Relaxed structures from a DFT study of the gas-phase oxidative addition PtCl2(CO)2 + SiH4 → PtH(SiH3)Cl2(CO)2

They can include metastable forms and fragments. Learned potentials proposed many of the starting structures.

A free molecule (2 C, 2 Cl, 4 H, 2 O, 1 Pt and 1 Si atoms, singlet), relaxed in ωB97X-D3(BJ):
12
pbc="F F F"
Pt -0.24 0.36 0.265
C -1.688 -0.559 -0.562
O -2.52 -1.135 -1.06
C -1.339 1.611 1.777
O -1.73 2.215 2.639
Cl -0.146 -1.394 1.903
Cl 1.719 1.342 0.995
H -0.229 1.442 -0.862
Si 1.332 -0.79 -1.063
H 2.294 -1.47 -0.181
H 1.978 0.165 -1.988
H 0.569 -1.787 -1.861
